Relaxed surfaces of Ti8C4N (R-3m)

Miller indices refer to the conventional cell with roughly a = 6.1 Å, c = 14.7 Å. A slab's termination, or an adsorbate's site, needn't be the most stable one. Unless it was free, the lattice is the bulk crystal's, which may come from another functional.

A (01-12) slab (8 C, 2 N and 16 Ti atoms), relaxed in RPBE with the first 13 atoms held:
26
Lattice="6.0917 0 0 0 6.1564 0 0 0 21.3009" pbc="T T F"
C 6.064 0 6.1
C 0.027 3.078 6.084
N 3.096 3.078 6.097
Ti 1.497 1.602 6.248
Ti 4.649 1.614 6.246
Ti 4.649 4.542 6.246
Ti 1.497 4.555 6.248
Ti 0.115 0 8.331
C 1.555 1.539 8.324
Ti 0.098 3.078 8.277
Ti 2.995 3.078 8.316
C 1.555 4.617 8.324
Ti 3.013 0 8.371
Ti 1.64 1.493 10.443
Ti 1.64 4.663 10.443
N 0.066 0 10.459
C 3.122 0 10.476
Ti 4.618 1.496 10.512
C 3.131 3.078 10.458
Ti 4.618 4.66 10.512
Ti 0.003 0 12.491
Ti 3.231 3.078 12.524
Ti 3.245 0 12.573
Ti 6.068 3.078 12.583
C 4.674 1.545 12.726
C 4.674 4.611 12.726

A (01-12) slab (8 C, 2 N and 16 Ti atoms), relaxed in RPBE with the first 13 atoms held:
26
Lattice="6.0917 0 0 0 6.1564 0 0 0 21.3009" pbc="T T F"
C 4.657 1.545 6.047
C 4.657 4.612 6.047
Ti 3.227 0 6.207
Ti 6.051 3.078 6.191
Ti 6.082 0 6.284
Ti 3.213 3.078 6.251
N 0.065 0 8.312
C 3.111 0 8.312
Ti 4.599 1.492 8.253
C 3.111 3.078 8.312
Ti 4.599 4.664 8.253
Ti 1.623 1.492 8.371
Ti 1.623 4.664 8.371
Ti 0.107 0 10.449
Ti 2.994 0 10.441
C 1.546 1.54 10.476
Ti 0.076 3.078 10.501
Ti 2.99 3.078 10.459
C 1.546 4.616 10.476
Ti 1.483 1.603 12.544
Ti 4.634 1.614 12.543
Ti 4.634 4.542 12.543
Ti 1.483 4.553 12.544
C 6.048 0 12.688
C 0.011 3.078 12.699
N 3.082 3.078 12.697

A (01-12) slab with O added as an adsorbate (8 C, 2 N, 1 O and 16 Ti atoms), relaxed in RPBE with the first 13 atoms held:
27
Lattice="6.0917 0 0 0 6.1564 0 0 0 21.3009" pbc="T T F"
C 6.064 0 6.1
C 0.027 3.078 6.084
N 3.096 3.078 6.097
Ti 1.497 1.602 6.248
Ti 4.649 1.614 6.246
Ti 4.649 4.542 6.246
Ti 1.497 4.555 6.248
Ti 0.115 0 8.331
C 1.555 1.539 8.324
Ti 0.098 3.078 8.277
Ti 2.995 3.078 8.316
C 1.555 4.617 8.324
Ti 3.013 0 8.371
Ti 1.645 4.66 10.432
Ti 1.647 1.496 10.457
Ti 4.621 1.491 10.483
C 3.145 3.078 10.453
Ti 4.618 4.656 10.528
N 0.064 6.146 10.466
C 3.123 6.151 10.474
Ti 0.016 0.038 12.49
Ti 3.207 3.027 12.511
Ti 3.222 0.039 12.559
Ti 6.087 3.017 12.589
C 4.664 1.538 12.699
C 4.682 4.608 12.738
O 1.601 1.561 12.753

A (01-12) slab with O added as an adsorbate (8 C, 2 N, 1 O and 16 Ti atoms), relaxed in RPBE with the first 13 atoms held:
27
Lattice="6.0917 0 0 0 6.1564 0 0 0 21.3009" pbc="T T F"
C 4.657 1.545 6.047
C 4.657 4.612 6.047
Ti 3.227 0 6.207
Ti 6.051 3.078 6.191
Ti 6.082 0 6.284
Ti 3.213 3.078 6.251
N 0.065 0 8.312
C 3.111 0 8.312
Ti 4.599 1.492 8.253
C 3.111 3.078 8.312
Ti 4.599 4.664 8.253
Ti 1.623 1.492 8.371
Ti 1.623 4.664 8.371
Ti 2.989 3.078 10.445
Ti 0.098 6.156 10.424
Ti 2.985 -0.001 10.471
C 1.54 1.542 10.479
Ti 0.071 3.077 10.504
C 1.54 4.613 10.479
Ti 1.501 1.563 12.528
Ti 4.616 1.574 12.543
Ti 1.501 4.591 12.527
Ti 4.616 4.577 12.543
O 3.056 0 12.67
C 0.004 3.077 12.702
N 3.087 3.078 12.654
C 6.071 6.155 12.668

A (0001) slab (16 C, 4 N and 32 Ti atoms), relaxed in RPBE:
52
Lattice="6.1564 0 0 0 10.6632 0 0 0 24.5945" pbc="T T F"
N 0 0.007 7.581
Ti 1.445 0.834 8.624
Ti 4.711 0.834 8.624
Ti 0 9.001 8.615
Ti 3.078 3.5 8.71
Ti 0 3.573 8.67
Ti 1.493 6.248 8.716
Ti 4.664 6.248 8.716
Ti 3.078 8.863 8.669
C 0 1.772 9.815
C 3.078 1.784 9.811
C 1.546 4.442 9.783
C 4.61 4.442 9.783
C 3.078 7.11 9.787
C 1.542 9.777 9.812
C 4.615 9.777 9.812
C 0 7.108 9.867
Ti 1.488 2.686 11.016
Ti 4.668 2.686 11.016
Ti 0 5.263 11.036
Ti 3.078 5.338 10.966
Ti 1.585 8.034 11.022
Ti 4.572 8.034 11.022
Ti 3.078 10.612 10.997
Ti 0 10.659 11.046
N 0 3.539 12.297
N 3.078 8.901 12.298
Ti 3.078 1.782 13.548
Ti 0 1.828 13.598
Ti 1.494 4.406 13.573
Ti 4.663 4.406 13.573
Ti 0 7.102 13.629
Ti 3.078 7.177 13.558
Ti 1.59 9.754 13.579
Ti 4.566 9.754 13.579
C 3.078 5.332 14.728
C 3.078 0.005 14.779
C 1.537 2.663 14.782
C 4.62 2.663 14.782
C 0 5.331 14.807
C 1.532 7.999 14.811
C 4.624 7.999 14.811
C 0 10.656 14.783
Ti 0 3.578 15.925
Ti 1.586 6.192 15.878
Ti 4.571 6.192 15.878
Ti 0 8.94 15.884
Ti 3.078 8.867 15.925
Ti 1.633 0.943 15.971
Ti 4.523 0.943 15.971
Ti 3.078 3.44 15.98
N 3.078 1.77 17.013

A (0001) slab with O added as an adsorbate (16 C, 4 N, 1 O and 32 Ti atoms), relaxed in RPBE with the first 35 atoms held:
53
Lattice="6.1564 0 0 0 10.6632 0 0 0 24.5945" pbc="T T F"
N 0 0.007 6.331
Ti 1.445 0.834 7.374
Ti 4.711 0.834 7.374
Ti 0 3.573 7.42
Ti 3.078 8.863 7.419
Ti 0 9.001 7.365
Ti 3.078 3.5 7.46
Ti 1.493 6.248 7.466
Ti 4.664 6.248 7.466
C 1.546 4.442 8.533
C 4.61 4.442 8.533
C 3.078 7.11 8.537
C 0 1.772 8.565
C 3.078 1.784 8.561
C 0 7.108 8.617
C 1.542 9.777 8.562
C 4.615 9.777 8.562
Ti 3.078 5.338 9.716
Ti 3.078 10.612 9.747
Ti 1.488 2.686 9.766
Ti 4.668 2.686 9.766
Ti 0 5.263 9.786
Ti 1.585 8.034 9.772
Ti 4.572 8.034 9.772
Ti 0 10.659 9.796
N 0 3.539 11.047
N 3.078 8.901 11.048
Ti 0 1.828 12.348
Ti 3.078 1.782 12.298
Ti 1.494 4.406 12.323
Ti 4.663 4.406 12.323
Ti 3.078 7.177 12.308
Ti 1.59 9.754 12.329
Ti 4.566 9.754 12.329
Ti 0 7.102 12.379
C 1.533 2.659 13.536
C 4.624 2.659 13.536
C 3.078 5.337 13.477
C 1.527 7.991 13.539
C 4.629 7.991 13.539
C 0 10.656 13.522
C 3.078 10.662 13.546
C 0 5.332 13.57
Ti 0 8.964 14.612
Ti 1.643 0.926 14.727
Ti 4.514 0.926 14.727
Ti 3.078 3.411 14.72
Ti 0 3.602 14.668
Ti 1.649 6.234 14.696
Ti 4.508 6.235 14.696
Ti 3.078 8.737 14.738
N 3.078 1.769 15.776
O 3.078 7.064 15.817
